Relaxed surfaces of Sc3NbO (Pm-3m)

Miller indices refer to the conventional cell with roughly a = 4.4 Å. A slab's termination, or an adsorbate's site, needn't be the most stable one. Unless it was free, the lattice is the bulk crystal's, which may come from another functional.

A (100) slab (2 Nb, 2 O and 6 Sc atoms), relaxed in RPBE with the first 5 atoms held:
10
Lattice="4.4797 0 0 0 4.4797 0 0 0 21.6196" pbc="T T F"
Nb 0 0 6.33
Sc 2.24 2.24 6.293
Sc 2.24 0 8.44
Sc 0 2.24 8.44
O 2.24 2.24 8.44
Sc 2.24 2.24 10.699
Nb 0 0 10.756
Sc 2.24 0 12.793
Sc 0 2.24 12.793
O 2.24 2.24 13.064

A (100) slab (2 Nb, 2 O and 6 Sc atoms), relaxed in RPBE with the first 5 atoms held:
10
Lattice="4.4797 0 0 0 4.4797 0 0 0 21.6196" pbc="T T F"
O 2.24 2.24 6.113
Sc 2.24 0 6.38
Sc 0 2.24 6.38
Nb 0 0 8.44
Sc 2.24 2.24 8.44
O 2.24 2.24 10.652
Sc 2.24 0 10.797
Sc 0 2.24 10.797
Nb 0 0 12.855
Sc 2.24 2.24 12.886

A (100) slab with H added as an adsorbate (1 H, 4 Nb, 4 O and 12 Sc atoms), relaxed in RPBE with the first 10 atoms held:
21
Lattice="4.4797 4.4797 0 -4.4797 4.4797 0 0 0 21.6196" pbc="T T F"
Nb 0 0 6.33
Sc -2.24 2.24 6.293
Sc 2.24 2.24 6.293
Nb 0 4.48 6.33
O -2.24 2.24 8.44
Sc 0 2.24 8.44
O 2.24 2.24 8.44
Sc -2.24 4.48 8.44
Sc 2.24 4.48 8.44
Sc 0 6.72 8.44
Sc -2.24 2.24 10.699
Sc 2.24 2.24 10.699
Nb 0 0 10.8
Nb 0 4.48 10.769
H 0 0 12.816
Sc 0 2.267 12.796
Sc -2.212 4.479 12.796
Sc 2.213 4.48 12.796
Sc 0 6.692 12.796
O -2.24 2.24 13.085
O 2.24 2.24 13.086

A (100) slab with H added as an adsorbate (1 H, 4 Nb, 4 O and 12 Sc atoms), relaxed in RPBE with the first 10 atoms held:
21
Lattice="4.4797 4.4797 0 -4.4797 4.4797 0 0 0 21.6196" pbc="T T F"
O -2.24 2.24 6.113
O 2.24 2.24 6.113
Sc 0 2.24 6.38
Sc -2.24 4.48 6.38
Sc 2.24 4.48 6.38
Sc 0 6.72 6.38
Nb 0 0 8.44
Sc -2.24 2.24 8.44
Sc 2.24 2.24 8.44
Nb 0 4.48 8.44
O 2.24 2.251 10.657
O 2.24 6.708 10.657
Sc 0 2.24 10.796
Sc -2.24 4.48 10.796
Sc 2.24 4.48 10.78
Sc 0 6.72 10.796
Sc 2.24 2.29 12.891
Nb -4.432 4.48 12.867
Nb -0.048 4.48 12.867
Sc 2.24 6.67 12.891
H -2.24 4.48 12.963

A (100) slab with H added as an adsorbate (1 H, 4 Nb, 4 O and 12 Sc atoms), relaxed in RPBE with the first 10 atoms held:
21
Lattice="4.4797 4.4797 0 -4.4797 4.4797 0 0 0 21.6196" pbc="T T F"
O -2.24 2.24 6.113
O 2.24 2.24 6.113
Sc 0 2.24 6.38
Sc -2.24 4.48 6.38
Sc 2.24 4.48 6.38
Sc 0 6.72 6.38
Nb 0 0 8.44
Sc -2.24 2.24 8.44
Sc 2.24 2.24 8.44
Nb 0 4.48 8.44
O -2.24 2.24 10.647
O 2.24 2.24 10.647
Sc 0 2.252 10.799
Sc -2.228 4.48 10.799
Sc 2.228 4.48 10.799
Sc 0 6.707 10.799
Nb 0 4.48 12.847
Nb 0 0 12.886
Sc -2.24 2.24 12.905
Sc 2.24 2.24 12.905
H 0 0 14.737

A (100) slab with OH added as an adsorbate (1 H, 4 Nb, 5 O and 12 Sc atoms), relaxed in RPBE with the first 10 atoms held:
22
Lattice="4.4797 4.4797 0 -4.4797 4.4797 0 0 0 21.6196" pbc="T T F"
Nb 0 0 6.33
Sc -2.24 2.24 6.293
Sc 2.24 2.24 6.293
Nb 0 4.48 6.33
O -2.24 2.24 8.44
Sc 0 2.24 8.44
O 2.24 2.24 8.44
Sc -2.24 4.48 8.44
Sc 2.24 4.48 8.44
Sc 0 6.72 8.44
Sc -2.242 2.242 10.74
Nb -0.002 4.484 10.689
Sc -2.237 6.721 10.741
Nb -0.001 8.956 10.785
Sc 0.001 2.278 12.86
Sc -2.216 4.479 12.86
Sc 2.217 4.48 12.863
Sc 0.001 6.683 12.859
O -2.236 2.241 13.12
O 2.238 2.24 13.122
O 0.004 4.477 13.999
H 0.006 4.471 14.979

A (100) slab with OH added as an adsorbate (1 H, 4 Nb, 5 O and 12 Sc atoms), relaxed in RPBE with the first 10 atoms held:
22
Lattice="4.4797 4.4797 0 -4.4797 4.4797 0 0 0 21.6196" pbc="T T F"
O -2.24 2.24 6.113
O 2.24 2.24 6.113
Sc 0 2.24 6.38
Sc -2.24 4.48 6.38
Sc 2.24 4.48 6.38
Sc 0 6.72 6.38
Nb 0 0 8.44
Sc -2.24 2.24 8.44
Sc 2.24 2.24 8.44
Nb 0 4.48 8.44
O -2.229 2.241 10.661
O 2.206 2.211 10.679
Sc 0.009 2.281 10.736
Sc -2.208 4.487 10.756
Sc 2.25 4.474 10.807
Sc -0.005 6.734 10.833
Nb -0.003 4.505 12.812
Sc -2.13 2.305 12.866
Sc 2.197 2.246 12.967
Nb -0.107 8.82 13.025
O -1.138 7.725 14.52
H 2.879 3.768 15.197

A (100) slab with N added as an adsorbate (1 N, 4 Nb, 4 O and 12 Sc atoms), relaxed in RPBE with the first 10 atoms held:
21
Lattice="4.4797 4.4797 0 -4.4797 4.4797 0 0 0 21.6196" pbc="T T F"
O -2.24 2.24 6.113
O 2.24 2.24 6.113
Sc 0 2.24 6.38
Sc -2.24 4.48 6.38
Sc 2.24 4.48 6.38
Sc 0 6.72 6.38
Nb 0 0 8.44
Sc -2.24 2.24 8.44
Sc 2.24 2.24 8.44
Nb 0 4.48 8.44
Sc 0 2.24 10.748
O 2.24 2.268 10.701
Sc 2.24 4.48 10.715
Sc 0 6.72 10.748
O 2.24 6.691 10.701
Sc -2.24 4.48 10.751
Sc 2.24 2.284 12.93
Nb -4.274 4.48 12.92
Nb -0.205 4.48 12.92
Sc 2.24 6.675 12.93
N -2.24 4.48 13.064

A (100) slab with N added as an adsorbate (1 N, 4 Nb, 4 O and 12 Sc atoms), relaxed in RPBE with the first 10 atoms held:
21
Lattice="4.4797 4.4797 0 -4.4797 4.4797 0 0 0 21.6196" pbc="T T F"
Nb 0 0 6.33
Sc -2.24 2.24 6.293
Sc 2.24 2.24 6.293
Nb 0 4.48 6.33
O -2.24 2.24 8.44
Sc 0 2.24 8.44
O 2.24 2.24 8.44
Sc -2.24 4.48 8.44
Sc 2.24 4.48 8.44
Sc 0 6.72 8.44
Sc -2.239 2.241 10.704
Nb 0.001 4.48 10.704
Sc -2.239 6.719 10.704
Nb 0.001 0 10.775
Sc 0.001 2.154 12.923
Sc -2.323 4.48 12.921
Sc 2.327 4.48 12.924
Sc 0.001 6.805 12.923
O -2.239 2.242 13.075
N -4.478 4.48 13.143
O -2.239 6.718 13.075

A (111) slab (8 Nb, 8 O and 24 Sc atoms, net moment 9.6 μB), relaxed in r2SCAN:
40
Lattice="6.263 0 0 0 10.8479 0 0 0 25.1275" pbc="T T F"
O 0 10.844 7.85
Sc 1.553 0.89 8.707
Sc 4.71 0.89 8.707
Sc 3.132 3.551 8.768
Nb 0 3.745 8.815
Sc 1.499 6.374 8.81
Sc 4.764 6.374 8.81
Nb 3.132 8.883 8.843
Sc 0 9.063 8.763
O 3.132 1.78 9.948
O 0 7.262 10.086
Nb 3.132 5.407 11.084
Sc 3.132 0.024 11.264
Sc 1.587 2.681 11.265
Sc 4.676 2.681 11.265
Sc 0 5.432 11.289
Sc 1.555 8.146 11.301
Sc 4.708 8.146 11.301
Nb 0 0.021 11.352
O 0 3.626 12.553
O 3.132 9.03 12.574
Nb 3.132 1.787 13.776
Sc 1.577 4.51 13.826
Sc 4.686 4.51 13.826
Sc 3.132 7.224 13.838
Sc 0 1.784 13.864
Sc 1.545 9.975 13.862
Sc 4.718 9.975 13.862
Nb 0 7.249 14.044
O 3.132 5.394 15.042
O 0 0.027 15.179
Nb 0 3.773 16.285
Sc 1.633 6.282 16.317
Sc 4.63 6.282 16.317
Nb 3.132 8.911 16.313
Sc 1.578 0.918 16.421
Sc 4.685 0.918 16.421
Sc 3.132 3.593 16.364
Sc 0 9.105 16.36
O 3.132 1.812 17.277

A (311) slab (8 Nb, 8 O and 24 Sc atoms, net moment 9 μB), relaxed in r2SCAN with the first 14 atoms held:
40
Lattice="6.263 0 0 3.1315 10.3861 0 0 0 25.5823" pbc="T T F"
Sc 1.566 4.249 11.456
Sc 4.697 4.249 11.456
Sc 3.132 9.442 11.456
Nb 6.263 9.442 11.456
O 3.132 2.833 12.123
Sc 1.566 1.416 12.791
Sc 4.697 1.416 12.791
Nb 3.132 6.609 12.791
Sc 6.263 6.609 12.791
O 0 0 13.459
Sc 3.132 3.777 14.126
Nb 6.263 3.777 14.126
Sc 4.697 8.97 14.126
Sc 7.829 8.97 14.126
Sc 3.132 7.308 7.6
Nb 6.263 7.261 7.586
O 3.132 0.631 8.523
Sc 4.687 9.838 8.716
Sc 7.839 9.838 8.716
Sc 6.263 4.609 8.879
Nb 3.132 4.77 8.854
O 3.132 8.467 9.433
Sc 3.132 1.943 10.046
Sc 4.675 7.046 10.136
Sc 7.851 7.046 10.136
Nb 6.263 1.875 10.202
O 6.263 5.647 10.812
O 6.263 7.522 14.861
Sc 6.263 1.028 15.434
Sc 4.645 6.132 15.375
Sc 7.881 6.132 15.375
Nb 3.132 0.92 15.676
O 3.132 4.734 16.156
Sc 1.552 3.355 16.68
Sc 4.711 3.355 16.68
Sc 6.263 8.467 16.756
Nb 3.132 8.753 16.818
O 6.263 2.119 17.604
Sc 1.491 0.633 17.994
Sc 4.772 0.633 17.994

A (311) slab (8 Nb, 8 O and 24 Sc atoms, net moment 8.6 μB), relaxed in r2SCAN with the first 15 atoms held:
40
Lattice="6.263 0 0 3.1315 10.3861 0 0 0 26.2499" pbc="T T F"
Sc 1.566 4.249 11.456
Sc 4.697 4.249 11.456
Sc 3.132 9.442 11.456
Nb 6.263 9.442 11.456
O 3.132 2.833 12.123
Sc 1.566 1.416 12.791
Sc 4.697 1.416 12.791
Nb 3.132 6.609 12.791
Sc 6.263 6.609 12.791
O 0 0 13.459
Sc 3.132 3.777 14.126
Nb 6.263 3.777 14.126
Sc 4.697 8.97 14.126
Sc 7.829 8.97 14.126
O 6.263 7.554 14.794
Sc 3.132 7.261 7.62
Nb 6.263 7.522 7.614
Sc 6.263 4.68 8.831
Sc 4.654 9.801 8.811
Sc 7.872 9.801 8.811
Nb 3.132 4.7 8.903
O 3.132 8.442 9.47
Nb 6.263 1.839 10.026
Sc 3.132 1.953 10.165
Sc 4.665 7.019 10.17
Sc 7.861 7.019 10.17
O 6.263 5.633 10.808
Nb 3.132 1.029 15.439
Sc 6.263 1.029 15.438
Sc 4.661 6.14 15.393
Sc 7.865 6.14 15.393
O 3.132 4.747 16.155
Sc 1.56 3.322 16.679
Sc 4.703 3.322 16.679
Nb 3.132 8.633 16.675
Sc 6.263 8.509 16.837
O 6.263 2.048 17.555
Sc 1.555 0.535 17.973
Sc 4.708 0.535 17.973
O 6.263 9.782 18.426

A (310) slab (8 Nb, 8 O and 24 Sc atoms, net moment 7.5 μB), relaxed in r2SCAN with the first 15 atoms held:
40
Lattice="4.4286 0 0 0 14.0046 0 0 0 26.8039" pbc="T T F"
Sc 2.214 2.101 11.651
Sc 2.214 9.103 11.651
Sc 0 0 12.352
O 2.214 0 12.352
Nb 0 7.002 12.352
Sc 2.214 4.902 13.052
Sc 2.214 11.904 13.052
Nb 0 2.801 13.752
Sc 0 9.803 13.752
O 2.214 9.803 13.752
Sc 2.214 0.7 14.452
Sc 2.214 7.703 14.452
Sc 0 5.602 15.153
O 2.214 5.602 15.153
Nb 0 12.604 15.153
Sc 2.214 0.458 7.5
O 2.214 12.452 8.076
Sc 0 12.495 8.345
Sc 2.214 3.319 8.865
Sc 2.214 10.476 9.003
Nb 0 1.334 9.369
O 2.214 8.345 9.48
Sc 0 8.415 9.68
Sc 2.214 13.303 10.262
Sc 2.214 6.377 10.387
O 2.214 4.211 10.798
Nb 0 11.148 10.92
Sc 0 4.193 11.024
Sc 2.214 3.537 15.811
Sc 2.214 10.557 15.901
O 2.214 1.433 16.528
Sc 0 1.517 16.486
Nb 0 8.357 16.568
Sc 2.214 6.251 17.225
Sc 2.214 13.375 17.326
Nb 0 4.186 17.863
O 2.214 11.369 17.866
Sc 0 11.257 17.979
Sc 2.214 2.372 18.533
Nb 0 0.543 19.237

A (221) slab (14 Nb, 14 O and 42 Sc atoms, net moment 18.2 μB), relaxed in r2SCAN:
70
Lattice="6.263 0 0 0 18.7891 0 0 0 25.2335" pbc="T T F"
Sc 0 18.256 7.495
Nb 3.132 17.705 7.722
Sc 1.632 15.198 8.158
Sc 4.631 15.198 8.158
O 0 1.259 8.4
Sc 1.57 5.96 8.493
Sc 4.693 5.96 8.493
O 3.132 10.486 8.624
Sc 0 3.28 8.838
Sc 3.132 12.469 8.835
Nb 0 12.614 8.88
Nb 3.132 3.445 9.036
Sc 1.574 9.65 9.529
Sc 4.689 9.65 9.529
O 3.132 14.601 9.574
Sc 1.572 0.747 9.787
Sc 4.691 0.747 9.787
O 0 5.285 9.756
Nb 0 16.789 10.052
Sc 3.132 16.749 10.365
Nb 3.132 7.171 10.55
Sc 0 7.178 10.758
Sc 1.584 14.089 10.991
Sc 4.679 14.089 10.991
O 0 9.304 11.068
O 3.132 0.079 11.234
Sc 1.556 4.609 11.259
Sc 4.707 4.609 11.259
Sc 0 11.424 11.714
Nb 3.132 11.444 11.747
Nb 0 2.12 11.978
Sc 3.132 2.063 12.117
O 0 13.606 12.442
Sc 1.566 8.873 12.617
Sc 4.697 8.873 12.617
Sc 1.566 18.267 12.617
Sc 4.697 18.267 12.617
O 3.132 4.14 12.792
Sc 0 15.682 13.116
Nb 3.132 15.625 13.255
Nb 0 6.301 13.487
Sc 3.132 6.321 13.519
Sc 1.576 13.136 13.975
Sc 4.687 13.136 13.975
O 0 17.666 13.999
Sc 1.547 3.656 14.243
Sc 4.716 3.656 14.243
O 3.132 8.441 14.165
Sc 3.132 10.567 14.475
Nb 0 10.574 14.683
Sc 0 0.996 14.869
Nb 3.132 0.956 15.181
Sc 1.56 16.998 15.446
Sc 4.703 16.998 15.446
O 3.132 12.461 15.477
O 0 3.144 15.66
Sc 1.557 8.095 15.704
Sc 4.706 8.095 15.704
Nb 0 14.3 16.197
Nb 3.132 5.132 16.354
Sc 0 5.276 16.398
Sc 3.132 14.466 16.396
O 0 7.26 16.61
Sc 1.562 11.785 16.74
Sc 4.701 11.785 16.74
O 3.132 16.487 16.833
Sc 1.5 2.548 17.075
Sc 4.763 2.548 17.075
Nb 0 0.04 17.512
Sc 3.132 18.278 17.739

A (211) slab (6 Nb, 6 O and 18 Sc atoms, net moment 8.1 μB), relaxed in r2SCAN with the first 10 atoms held:
30
Lattice="6.263 0 0 0 7.6706 0 0 0 24.8439" pbc="T T F"
Sc 1.566 2.557 11.066
Sc 4.697 2.557 11.066
O 0 1.278 11.97
Nb 0 5.114 11.97
Sc 3.132 5.114 11.97
Sc 1.566 0 12.874
Sc 4.697 0 12.874
Sc 0 2.557 13.778
Nb 3.132 2.557 13.778
O 3.132 6.392 13.778
Sc 1.489 7.596 7.606
Sc 4.774 7.596 7.606
O 0 6.256 8.288
Nb 0 2.337 8.372
Sc 3.132 2.599 8.396
Sc 1.506 5.096 9.337
Sc 4.757 5.096 9.337
Nb 3.132 0.05 9.959
O 3.132 3.879 10.101
Sc 0 7.628 10.2
Sc 1.569 5.071 14.642
Sc 4.694 5.071 14.642
Nb 0 7.653 15.498
O 0 3.869 15.612
Sc 3.132 7.66 15.653
Sc 1.556 2.616 16.556
Sc 4.707 2.616 16.556
O 3.132 1.492 16.97
Sc 0 5.302 17.207
Nb 3.132 5.22 17.261

A (211) slab (12 Nb, 12 O and 36 Sc atoms, net moment 15 μB), relaxed in r2SCAN:
60
Lattice="6.263 0 0 0 15.3413 0 0 0 25.7479" pbc="T T F"
Sc 1.478 15.252 7.574
Sc 4.785 15.252 7.574
O 0 13.867 8.213
Nb 0 2.316 8.348
Sc 3.132 2.589 8.353
Nb 0 10.115 8.539
Sc 3.132 9.979 8.62
O 0 6.251 8.782
Sc 1.564 5.126 9.222
Sc 4.699 5.126 9.222
Sc 1.531 12.677 9.218
Sc 4.732 12.677 9.218
Nb 3.132 0.009 9.89
O 3.132 3.844 10.093
O 3.132 11.475 10.135
Sc 0 7.705 10.158
Sc 0 15.247 10.173
Nb 3.132 7.705 10.33
Sc 1.572 2.583 11.026
Sc 4.691 2.583 11.026
Sc 1.565 10.283 11.217
Sc 4.698 10.283 11.217
Sc 3.132 12.887 11.84
O 0 1.28 11.897
Nb 0 12.767 11.919
Nb 0 5.087 12.003
Sc 3.132 5.102 11.957
O 0 8.939 12.071
Sc 1.554 0.048 12.879
Sc 4.709 0.048 12.879
Sc 1.578 7.623 12.869
Sc 4.685 7.623 12.869
Nb 3.132 2.584 13.745
O 3.132 14.073 13.677
Sc 0 2.568 13.791
Nb 3.132 10.245 13.829
O 3.132 6.391 13.851
Sc 0 10.125 13.908
Sc 1.567 12.729 14.531
Sc 4.696 12.729 14.531
Sc 1.56 5.088 14.722
Sc 4.703 5.088 14.722
Nb 0 15.307 15.418
Sc 3.132 7.765 15.575
O 0 11.537 15.613
Sc 3.132 15.307 15.589
O 0 3.826 15.655
Nb 0 7.662 15.858
Sc 1.568 2.545 16.526
Sc 4.695 2.545 16.526
Sc 1.6 10.335 16.529
Sc 4.663 10.335 16.529
O 3.132 1.42 16.966
Sc 0 13.032 17.128
Nb 3.132 12.897 17.209
Sc 0 5.082 17.394
Nb 3.132 5.354 17.4
O 3.132 9.145 17.535
Sc 1.653 7.76 18.173
Sc 4.61 7.76 18.173

A (111) slab (4 Nb, 4 O and 12 Sc atoms, net moment 4.4 μB), relaxed in r2SCAN with the first 10 atoms held:
20
Lattice="6.263 0 0 3.1315 5.424 0 0 0 23.8491" pbc="T T F"
O 6.263 3.616 10.007
Nb 0 0 11.285
Sc 3.132 0 11.285
Sc 1.566 2.712 11.285
Sc 4.697 2.712 11.285
O 3.132 1.808 12.564
Sc 1.566 0.904 13.842
Sc 4.697 0.904 13.842
Sc 3.132 3.616 13.842
Nb 6.263 3.616 13.842
O 0 0 7.878
Sc 6.263 1.81 8.721
Sc 4.699 4.519 8.721
Sc 7.827 4.519 8.721
Nb 3.132 1.808 8.902
O 0 0 15.104
Nb 3.132 1.808 16.32
Sc 6.263 1.781 16.322
Sc 4.674 4.534 16.322
Sc 7.852 4.534 16.322

A (110) slab (4 Nb, 4 O and 12 Sc atoms, net moment 6.8 μB), relaxed in r2SCAN:
20
Lattice="4.4286 0 0 0 6.263 0 0 0 27.4261" pbc="T T F"
Sc 2.214 1.726 7.835
O 2.214 6.245 8.984
Sc 0 6.236 9.057
Nb 0 2.902 9.187
Sc 2.214 4.487 10.306
Sc 2.214 1.431 10.777
Nb 0 0.08 12.112
Sc 0 3.193 12.146
O 2.214 3.2 12.191
Sc 2.214 4.952 13.499
Sc 2.214 1.821 13.927
O 2.214 0.069 15.235
Sc 0 0.061 15.28
Nb 0 3.211 15.314
Sc 2.214 4.562 16.649
Sc 2.214 1.355 17.12
Nb 0 6.033 18.239
Sc 0 3.104 18.369
O 2.214 3.114 18.442
Sc 2.214 4.857 19.591

A (221) slab (7 Nb, 7 O and 21 Sc atoms, net moment 9.2 μB), relaxed in r2SCAN with the first 15 atoms held:
35
Lattice="6.263 0 0 3.1315 9.3946 0 0 0 24.4954" pbc="T T F"
Sc 1.566 0.522 10.402
Sc 4.697 0.522 10.402
O 6.263 5.219 10.402
Nb 3.132 7.307 11.141
Sc 6.263 7.307 11.141
O 3.132 0 11.879
Sc 1.566 4.697 11.879
Sc 4.697 4.697 11.879
Sc 3.132 2.088 12.617
Nb 6.263 2.088 12.617
O 3.132 4.175 13.355
Sc 4.697 8.873 13.355
Sc 7.829 8.873 13.355
Sc 3.132 6.263 14.093
Nb 6.263 6.263 14.093
Sc 1.572 1.808 7.653
Sc 4.691 1.808 7.653
O 3.132 6.494 7.948
Sc 3.132 8.481 8.132
Nb 6.263 8.674 8.214
O 6.263 1.187 8.923
Sc 4.682 5.654 8.856
Sc 7.844 5.654 8.856
Nb 3.132 3.076 9.686
Sc 6.263 3.098 9.922
Sc 1.584 3.567 14.765
Sc 4.679 3.567 14.765
O 3.132 8.4 14.807
Nb 3.132 0.91 15.545
Sc 6.263 1.065 15.637
O 6.263 3.097 16.125
Sc 4.652 7.789 16.217
Sc 7.874 7.789 16.217
Nb 3.132 5.387 16.864
Sc 6.263 4.918 16.963
